Relaxed structures: Cmcm Gd3NbO7(111) on I-42d CuAlS2(101)

1 cell of Gd3NbO7(111) on 2 of CuAlS2(101), with [1-10] along [11-1]; the film is strained by +0.0% and −0.8% in the plane and +0.4% along its normal. The learned potential PET-MAD placed the film on the substrate, for up to three pairs of terminations. DFT then relaxed up to 6 Å on each side of the interface, with the rest of the substrate held and the rest of the film rigid, and the same atoms of each slab alone.

The interface (16 Al, 16 Cu, 24 Gd, 8 Nb, 56 O and 32 S atoms), relaxed in r2SCAN+rVV10:
152
Lattice="-2.6386 5.8518 0 -7.9158 -5.8518 0 0 0 51.2" pbc="T T F"
S -9.568 -1.872 6.77
S -4.291 -1.872 6.77
Cu -8.013 -3.168 7.379
Cu -5.374 2.683 7.379
Cu -8.242 -0.597 8.008
Cu -2.965 -0.597 8.008
S -6.486 -4.327 8.309
S -3.848 1.525 8.309
Al -5.192 -2.464 8.712
Al -2.554 3.387 8.712
S -6.527 -0.74 9.426
S -1.249 -0.739 9.426
Al -7.925 -4.789 10.007
Al -5.286 1.062 10.007
S -6.608 2.801 10.565
S -1.331 2.801 10.565
Cu -7.917 -1.281 11.169
Cu -2.64 -1.281 11.169
S -9.27 0.474 11.764
S -3.993 0.474 11.764
Cu -5.277 -3.618 12.353
Cu -2.639 2.234 12.353
S -6.596 -1.842 12.972
S -3.958 4.01 12.972
Al -5.277 -0.097 13.53
Al -2.639 5.755 13.53
S -6.562 1.663 14.119
S -1.285 1.663 14.119
Al -7.916 -2.428 14.708
Al -5.277 3.424 14.708
S -9.235 -0.683 15.266
S -3.958 -0.683 15.266
Cu -7.916 1.093 15.885
Cu -2.639 1.093 15.885
S -6.631 -2.999 16.474
S -3.993 2.853 16.474
Cu -5.277 -1.238 17.063
Cu -2.639 4.614 17.063
S -6.597 0.538 17.683
S -1.319 0.538 17.683
Al -7.916 -3.569 18.241
Al -5.277 2.283 18.241
S -9.2 -1.809 18.829
S -3.923 -1.809 18.829
Al -7.933 -0.032 19.414
Al -2.62 -0.05 19.432
S -6.643 -4.173 20.02
S -3.942 1.696 19.97
Cu -5.373 -2.35 20.519
Cu -2.644 3.478 20.601
S -6.648 -0.577 21.181
S -1.309 -0.577 21.208
Cu -5.208 1.125 21.798
Cu -7.869 -4.696 21.953
S -6.536 2.965 22.18
S -1.349 2.932 22.419
Al -7.92 -1.183 22.944
Al -2.691 -1.112 22.911
S -3.967 0.576 23.624
S -9.121 0.565 23.777
Al -5.179 -3.446 23.881
Al -2.643 2.302 24.179
S -6.538 -1.81 24.576
S -4.099 4.033 24.672
O -6.841 2.207 25.356
O -1.84 2.077 25.692
Nb -5.825 3.391 26.516
Gd -8.338 -2.32 26.722
O -3.827 -0.805 26.668
Gd -8.281 1.055 26.883
O -9.895 -0.708 27.091
O -7.093 -0.585 27.41
Gd -2.881 1.128 27.494
O -4.254 3.101 27.659
O -6.845 2.659 27.936
O -6.915 -3.413 28.013
O -1.717 2.873 28.563
Nb -2.872 4.484 28.685
O -1.442 0.144 28.818
Gd -5.628 -1.291 28.864
O -4.189 0.465 29.172
O -9.534 -0.316 29.707
Gd -5.368 2.265 29.787
Gd -8.013 -4.053 29.903
O -6.864 0.623 30.052
O -3.751 3.821 30.335
O -7.249 -1.976 30.495
O -4.178 -2.017 30.571
Nb -8.12 -0.292 31.078
Gd -2.907 -0.256 31.241
O -6.47 -4.45 31.654
O -1.509 1.514 31.706
O -4.601 1.557 31.84
Gd -5.55 -2.478 32.271
O -9.278 -1.062 32.506
Gd -2.911 3.102 32.5
O -6.764 -0.368 32.59
O -1.489 -1.015 32.918
O -4.195 -0.659 33.216
Gd -7.934 -5.081 33.349
Nb -5.488 0.856 33.459
O -6.715 2.397 33.718
O -6.819 -3.096 34.022
O -4.154 2.102 34.359
Gd -7.929 -1.311 34.508
O -1.708 3.063 34.639
Gd -2.743 -1.643 34.663
O -6.171 0.172 35.139
O -9.359 0.268 35.287
O -1.908 0.389 35.312
Nb -2.797 2.036 35.794
Gd -5.491 -3.754 35.899
O -3.784 3.75 36.398
O -4.101 -1.989 36.45
O -7.193 -1.947 36.584
Gd -0.226 -0.129 37.015
Gd -5.503 -0.401 37.244
O -3.954 1.286 37.25
O -1.441 1.98 37.334
O -6.72 1.333 37.662
O -6.787 -4.162 37.96
Gd -5.249 3.12 38.093
Nb -8.08 -2.647 38.203
O -9.307 -1.106 38.462
O -1.495 -0.748 38.766
O -6.746 -1.401 39.103
Gd -7.982 0.657 39.334
O -4.26 -0.473 39.356
Gd -2.577 1.049 39.359
O -8.755 -3.261 39.935
O -4.05 2.631 39.931
O -4.662 -3.132 40.03
Nb -5.359 -1.417 40.578
Gd -2.922 4.548 40.552
O -6.402 0.282 41.003
O -9.349 0.318 41.082
O -1.659 0.319 41.302
Gd -5.504 2.236 41.596
O -4.032 -1.568 42.017
Gd -8.05 -3.926 42.143
O -6.596 -2.078 42.13
O -4.133 3.944 42.579
Gd -7.964 -0.129 42.691
O -3.849 1.172 42.727
O -9.278 -2.121 42.89
Nb -2.665 -0.324 43.104
O -6.582 1.585 43.371
O -6.56 -4.395 43.683
Gd -5.177 -2.684 43.766
Gd -2.912 2.769 43.882
O -1.587 0.986 43.973
O -3.453 -1.227 44.534

The strained slab of Cmcm Gd3NbO7(111) alone (24 Gd, 8 Nb and 56 O atoms), relaxed in r2SCAN+rVV10:
88
Lattice="-2.6386 5.8518 0 -7.9158 -5.8518 0 0 0 32" pbc="T T F"
O -6.687 2.152 6.535
O -1.42 1.969 6.751
O -3.495 -0.656 7.023
Nb -5.799 3.47 7.409
Gd -8.221 -2.345 7.627
O -6.699 -0.669 7.999
O -9.639 -0.583 8.028
Gd -2.764 1.201 8.15
Gd -7.892 1.085 8.293
O -4.08 3.215 8.316
O -6.782 -3.316 9.024
O -4.085 -2.755 8.971
Nb -2.82 4.567 9.449
O -1.64 2.986 9.451
O -1.381 0.215 9.617
Gd -5.622 -1.204 9.804
O -4.144 0.528 10.035
O -9.535 -0.232 10.624
O -6.99 0.739 10.585
Gd -5.267 2.343 10.673
Gd -8.016 -3.958 10.758
O -3.701 3.916 11.143
O -7.239 -1.833 11.416
O -4.095 -1.954 11.514
Nb -8.133 -0.16 11.935
Gd -2.857 -0.16 12.05
O -6.441 -4.316 12.511
O -1.48 1.648 12.564
O -4.573 1.691 12.697
Gd -5.522 -2.344 13.129
O -9.249 -0.929 13.364
O -6.736 -0.235 13.447
Gd -2.882 3.236 13.358
O -1.46 -0.881 13.776
O -4.166 -0.525 14.074
Gd -7.906 -4.947 14.207
Nb -5.46 0.99 14.317
O -6.687 2.531 14.575
O -6.791 -2.963 14.88
O -4.125 2.236 15.217
Gd -7.901 -1.177 15.365
Gd -2.714 -1.509 15.52
O -1.679 3.197 15.496
O -6.143 0.306 15.997
O -9.33 0.401 16.145
O -1.879 0.522 16.169
Nb -2.768 2.169 16.652
Gd -5.463 -3.62 16.756
O -4.072 -1.856 17.308
O -3.756 3.884 17.256
O -7.165 -1.813 17.441
Gd -0.198 0.004 17.873
Gd -5.474 -0.267 18.102
O -3.925 1.42 18.108
O -1.412 2.114 18.192
O -6.691 1.467 18.52
O -6.758 -4.028 18.818
Gd -5.22 3.253 18.951
Nb -8.052 -2.513 19.061
O -9.279 -0.973 19.319
O -1.467 -0.614 19.624
O -6.717 -1.268 19.961
O -4.232 -0.339 20.214
Gd -7.954 0.791 20.192
Gd -2.548 1.182 20.217
O -8.726 -3.128 20.792
O -4.021 2.765 20.789
O -4.634 -2.999 20.887
Nb -5.33 -1.283 21.435
Gd -2.894 4.682 21.41
O -6.373 0.415 21.86
O -9.32 0.452 21.94
O -1.63 0.453 22.159
Gd -5.475 2.37 22.454
O -4.004 -1.434 22.874
Gd -8.022 -3.792 23.001
O -6.568 -1.944 22.987
O -4.104 4.078 23.436
Gd -7.936 0.005 23.548
O -3.82 1.306 23.584
O -9.249 -1.987 23.748
Nb -2.636 -0.19 23.961
O -6.553 1.719 24.229
O -6.531 -4.261 24.54
Gd -5.148 -2.55 24.624
Gd -2.883 2.903 24.739
O -1.559 1.12 24.831
O -3.424 -1.093 25.391

The interface (16 Al, 16 Cu, 24 Gd, 8 Nb, 56 O and 32 S atoms), relaxed in r2SCAN+rVV10:
152
Lattice="-2.6386 5.8518 0 -7.9158 -5.8518 0 0 0 51.2" pbc="T T F"
S -9.568 -1.872 6.723
S -4.291 -1.872 6.723
Cu -8.013 -3.168 7.332
Cu -5.374 2.683 7.332
Cu -8.242 -0.597 7.961
Cu -2.965 -0.597 7.961
S -6.486 -4.327 8.262
S -3.848 1.525 8.262
Al -5.192 -2.464 8.665
Al -2.554 3.387 8.665
S -6.527 -0.74 9.379
S -1.249 -0.739 9.379
Al -7.925 -4.789 9.961
Al -5.286 1.062 9.961
S -6.608 2.801 10.518
S -1.331 2.801 10.518
Cu -7.917 -1.281 11.122
Cu -2.64 -1.281 11.122
S -9.27 0.474 11.717
S -3.993 0.474 11.717
Cu -5.277 -3.618 12.306
Cu -2.639 2.234 12.306
S -6.596 -1.842 12.926
S -3.958 4.01 12.926
Al -5.277 -0.097 13.483
Al -2.639 5.755 13.483
S -6.562 1.663 14.072
S -1.285 1.663 14.072
Al -7.916 -2.428 14.661
Al -5.277 3.424 14.661
S -9.235 -0.683 15.219
S -3.958 -0.683 15.219
Cu -7.916 1.093 15.838
Cu -2.639 1.093 15.838
S -6.631 -2.999 16.427
S -3.993 2.853 16.427
Cu -5.277 -1.238 17.016
Cu -2.639 4.614 17.016
S -6.597 0.538 17.636
S -1.319 0.538 17.636
Al -7.916 -3.569 18.194
Al -5.277 2.283 18.194
S -9.2 -1.809 18.782
S -3.923 -1.809 18.782
Al -7.935 -0.027 19.335
Al -2.627 -0.054 19.381
S -6.597 -4.134 19.941
S -3.965 1.674 19.95
Cu -5.226 -2.394 20.581
Cu -2.6 3.405 20.572
S -6.633 -0.623 21.047
S -1.25 -0.608 21.095
Cu -7.958 -4.611 21.744
Cu -5.239 1.057 21.783
S -6.509 2.896 22.356
S -1.4 2.92 22.474
Al -8.086 -1.026 22.708
Al -2.461 -1.264 22.859
S -3.801 0.425 23.502
S -9.17 0.785 23.516
Al -5.351 -3.152 24.058
S -6.742 -1.413 24.381
Al -2.527 2.107 24.358
S -3.83 4.038 24.686
O -4.742 -2.834 25.667
O -2.127 1.592 25.968
Gd -3.582 -0.786 26.163
Gd -8.563 -0.319 26.203
O -7.273 -4.29 26.343
O -4.616 0.899 26.822
Nb -6.15 -3.112 27.238
Gd -3.495 2.824 27.382
O -7.18 -1.445 27.543
O -9.952 -1.17 27.586
O -7.679 1.212 27.617
O -2.209 -1.049 28
O -4.694 -1.793 28.069
Gd -0.67 0.673 28.085
Gd -5.875 0.277 28.481
O -7.072 -3.574 28.919
O -2.089 2.204 29.001
O -5.067 2.36 29.109
Nb -3.409 -1.853 29.509
Gd -8.614 -1.851 29.618
O -4.167 -0.139 30.108
O -10.457 -0.034 30.213
O -7.28 -0.042 30.267
Gd -3.418 1.919 30.82
Gd -6.135 -4.339 30.919
O -4.563 -2.62 30.857
O -4.683 4.012 31.053
O -7.296 -2.537 31.391
O -2.086 3.672 31.689
Gd -5.826 -0.75 31.822
Nb -3.38 5.187 31.932
O -1.968 0.876 32.191
O -4.711 1.234 32.495
O -7.322 -5.271 32.832
Gd -5.821 3.02 32.981
Gd -8.55 -3.164 33.136
O -7.515 1.542 33.111
O -4.063 4.503 33.612
O -4.611 -1.254 33.76
O -7.715 -1.133 33.785
Nb -8.604 0.514 34.267
Gd -3.383 0.577 34.372
O -6.953 -3.623 34.871
O -1.992 2.341 34.923
O -5.085 2.384 35.057
Gd -6.033 -1.651 35.488
O -9.761 -0.235 35.723
Gd -3.394 3.929 35.717
O -7.248 0.459 35.807
O -1.972 -0.188 36.135
O -4.678 0.169 36.433
Gd -8.418 -4.253 36.566
Nb -5.971 1.684 36.676
O -4.56 -2.628 36.935
O -7.302 -2.269 37.239
O -4.637 2.929 37.576
Gd -8.412 -0.483 37.725
Gd -3.226 -0.816 37.88
O -2.191 3.891 37.856
O -6.655 1 38.356
O -7.203 -4.757 38.504
O -2.391 1.216 38.529
Nb -3.28 2.874 39.008
Gd -6.064 -2.856 39.227
O -4.643 -1.12 39.599
O -4.276 4.563 39.602
O -7.598 -1.218 39.768
Gd -0.721 0.733 40.164
Gd -6.108 0.47 40.419
O -4.485 2.047 40.401
O -1.941 2.766 40.518
O -7.225 2.276 41.115
O -7.307 -3.394 41.267
Gd -3.137 -1.814 41.289
O -9.82 -0.446 41.347
Nb -8.561 -1.914 41.477
O -1.925 0.177 41.954
O -7.315 -0.479 42.302
Gd -3.245 1.875 42.263
O -4.585 -0.027 42.41
O -4.547 3.408 42.983
O -1.571 3.378 43.037
Gd -5.798 -4.172 43.142
Gd -3.079 5.099 43.266
Nb -5.951 -0.515 43.619
O -7.309 -5.086 44.147
O -5.74 -2.222 44.213
O -6.646 0.846 44.558

The strained slab of Cmcm Gd3NbO7(111) alone (24 Gd, 8 Nb and 56 O atoms), relaxed in r2SCAN+rVV10:
88
Lattice="-2.6386 5.8518 0 -7.9158 -5.8518 0 0 0 32" pbc="T T F"
O -5.448 -1.96 6.505
Gd -8.451 -0.209 7.023
O -7.193 -4.263 7.062
Gd -3.563 -0.605 7.202
O -2.169 1.115 7.289
O -4.795 1.006 7.584
Nb -6.137 -2.952 7.943
O -2.171 4.683 7.939
O -7.533 1.416 8.204
Gd -3.384 2.717 8.258
O -7.329 -1.351 8.483
Gd -0.645 0.665 8.864
O -4.712 -1.729 8.988
O -2.171 -1.127 8.962
Gd -5.914 0.324 9.367
O -7.04 -3.575 9.731
O -2.04 2.263 9.903
O -5.039 2.328 10.009
Nb -3.375 -1.86 10.404
Gd -8.511 -1.919 10.558
O -4.145 -0.139 10.989
O -10.404 -0.094 11.067
O -7.25 -0.034 11.136
Gd -6.13 -4.351 11.74
Gd -3.387 1.913 11.704
O -4.541 -2.637 11.752
O -4.658 4.004 11.95
O -7.253 -2.548 12.273
O -2.043 3.66 12.571
Gd -5.783 -0.762 12.704
Nb -3.337 5.175 12.814
O -1.925 0.864 13.073
O -4.668 1.223 13.377
O -7.279 -5.283 13.714
Gd -5.778 3.008 13.863
Gd -8.507 -3.176 14.018
O -7.472 1.531 13.994
O -4.02 4.491 14.494
O -4.568 -1.265 14.642
O -7.672 -1.144 14.667
Nb -8.561 0.503 15.149
Gd -3.34 0.565 15.254
O -6.91 -3.634 15.753
O -1.949 2.33 15.805
O -5.042 2.373 15.939
Gd -5.99 -1.662 16.37
O -9.718 -0.246 16.605
Gd -3.351 3.918 16.599
O -7.205 0.447 16.689
O -1.929 -0.199 17.017
O -4.635 0.157 17.315
Gd -8.374 -4.265 17.448
Nb -5.928 1.672 17.558
O -4.517 -2.639 17.817
O -7.259 -2.28 18.121
O -4.594 2.918 18.458
Gd -8.369 -0.495 18.607
O -2.148 3.879 18.738
Gd -3.183 -0.827 18.762
O -6.612 0.988 19.238
O -7.16 -4.768 19.387
O -2.348 1.205 19.411
Nb -3.237 2.863 19.89
Gd -6.021 -2.868 20.109
O -4.6 -1.131 20.482
O -4.233 4.551 20.484
O -7.554 -1.23 20.65
Gd -0.678 0.722 21.047
Gd -6.065 0.459 21.301
O -4.442 2.035 21.284
O -1.898 2.754 21.4
O -7.182 2.265 21.997
O -7.264 -3.405 22.149
Gd -3.094 -1.826 22.172
O -9.777 -0.458 22.23
Nb -8.518 -1.925 22.359
O -1.882 0.166 22.836
Gd -3.202 1.864 23.145
O -7.272 -0.49 23.184
O -4.542 -0.039 23.292
O -4.504 3.396 23.866
O -1.529 3.366 23.919
Gd -5.755 -4.183 24.024
Gd -3.035 5.088 24.148
Nb -5.908 -0.526 24.502
O -7.266 -5.098 25.029
O -5.697 -2.234 25.096
O -6.603 0.834 25.44

The interface (16 Al, 16 Cu, 24 Gd, 8 Nb, 56 O and 32 S atoms), relaxed in r2SCAN+rVV10:
152
Lattice="-2.6386 5.8518 0 -7.9158 -5.8518 0 0 0 50.4" pbc="T T F"
S -6.588 -4.226 6.546
S -3.95 1.626 6.546
S -6.609 -0.674 7.478
S -1.332 -0.674 7.478
Al -5.691 -2.648 7.704
Al -3.052 3.203 7.704
Al -7.905 -4.879 8.184
Al -5.266 0.973 8.184
S -9.143 -3.061 8.887
S -6.504 2.791 8.887
Cu -7.759 -1.277 9.347
Cu -2.482 -1.278 9.347
S -9.264 0.417 10.001
S -3.987 0.417 10.001
Cu -5.319 -3.644 10.55
Cu -2.68 2.208 10.55
S -6.584 -1.848 11.227
S -3.945 4.004 11.227
Al -5.277 -0.097 11.775
Al -2.639 5.755 11.775
S -6.562 1.663 12.364
S -1.285 1.663 12.364
Al -7.916 -2.428 12.952
Al -5.277 3.424 12.952
S -9.235 -0.683 13.51
S -3.958 -0.683 13.51
Cu -7.916 1.093 14.13
Cu -2.639 1.093 14.13
S -6.631 -2.999 14.719
S -3.993 2.853 14.719
Cu -5.277 -1.238 15.307
Cu -2.639 4.614 15.307
S -6.597 0.538 15.927
S -1.319 0.538 15.927
Al -7.916 -3.569 16.485
Al -5.277 2.283 16.485
S -9.2 -1.809 17.074
S -3.923 -1.809 17.074
Al -7.916 -0.048 17.663
Al -2.639 -0.048 17.663
S -6.596 -4.156 18.22
S -3.958 1.696 18.22
Cu -5.277 -2.38 18.84
Cu -2.639 3.472 18.84
S -1.325 -0.616 19.412
S -6.64 -0.629 19.453
Cu -7.896 -4.715 20.033
Cu -5.293 1.14 20.004
S -9.215 -2.933 20.634
S -3.947 -2.913 20.594
Al -2.588 -1.204 21.181
Al -7.901 -1.197 21.252
S -3.876 0.564 21.72
S -9.21 0.551 21.814
Al -5.233 -3.554 22.335
Al -2.608 2.318 22.369
S -3.906 4.101 22.943
S -6.628 -1.862 23.041
Cu -5.308 -0.057 23.346
Cu -10.414 -0.043 23.706
S -6.543 1.729 23.988
S -1.371 1.66 24.143
Cu -3.056 -2.051 24.332
Cu -8.225 -2.238 24.719
O -3.982 -0.399 25.074
O -9.304 -0.649 25.269
Nb -3.138 1.117 25.865
O -3.861 2.79 25.907
Gd -8.278 1.195 26.089
O -7.18 -2.949 26.458
O -4.268 -3.009 26.729
Gd -2.904 4.696 26.823
Gd -5.378 -1.23 26.887
O -1.578 0.859 27.066
O -6.903 0.218 27.534
O -4.135 0.61 27.468
Nb -8.162 -3.628 28.045
O -9.649 0.629 27.95
O -9.361 -2.114 28.183
Gd -5.58 2.247 28.293
O -4.184 4.05 28.611
O -6.885 -2.519 29.067
O -4.374 -1.548 29.237
Gd -2.691 0.042 29.194
Gd -8.075 -0.42 29.305
O -1.064 1.6 29.733
O -7.267 1.688 29.939
O -4.13 1.578 30.058
Nb -5.515 -2.49 30.469
Gd -2.934 3.39 30.641
O -6.494 -0.795 31.056
O -9.449 -0.682 31.109
O -1.987 -0.639 31.242
Gd -5.574 1.178 31.674
Gd -8.212 -4.946 31.903
O -6.663 -3.259 31.909
O -4.15 -2.565 31.992
O -1.513 2.64 32.321
O -4.219 2.997 32.619
Gd -7.959 -1.425 32.752
Nb -2.874 -1.34 32.862
O -4.101 0.201 33.12
O -6.843 0.559 33.425
O -1.54 -0.094 33.762
Gd -5.315 -3.507 33.91
O -7.009 -4.985 34.041
Gd -2.767 2.012 34.065
O -3.557 -2.024 34.542
O -6.744 -1.929 34.69
O -1.932 4.044 34.714
Nb -2.821 5.691 35.197
Gd -5.516 -0.099 35.301
O -1.17 1.554 35.801
O -4.125 1.666 35.853
O -7.217 1.709 35.986
Gd -8.166 -2.325 36.418
Gd -5.527 3.254 36.647
O -1.34 -0.91 36.653
O -9.381 -0.216 36.737
O -4.105 -0.863 37.065
O -6.811 -0.507 37.363
Gd -2.635 0.923 37.496
Nb -8.104 1.009 37.606
O -6.693 -3.303 37.864
O -1.52 2.908 38.169
O -6.77 2.254 38.506
Gd -5.368 -1.539 38.737
O -4.284 3.183 38.759
Gd -2.601 4.704 38.762
O -8.779 0.394 39.337
O -1.436 0.435 39.334
O -4.687 0.523 39.432
Gd -8.224 -3.5 39.955
Nb -5.383 2.239 39.98
O -3.788 -1.914 40.405
O -6.734 -1.878 40.485
O -9.599 -1.877 40.704
Gd -2.889 0.04 40.999
O -4.057 2.088 41.419
Gd -8.075 -0.271 41.546
O -6.621 1.578 41.532
O -1.519 1.748 41.981
Gd -5.35 -2.325 42.093
O -3.873 4.827 42.129
O -6.663 -4.317 42.293
Nb -2.689 3.332 42.506
O -3.967 -0.611 42.774
O -6.584 -0.739 43.085
Gd -5.201 0.971 43.169
Gd -0.297 0.573 43.284
O -9.528 -1.21 43.376
O -3.477 2.429 43.936
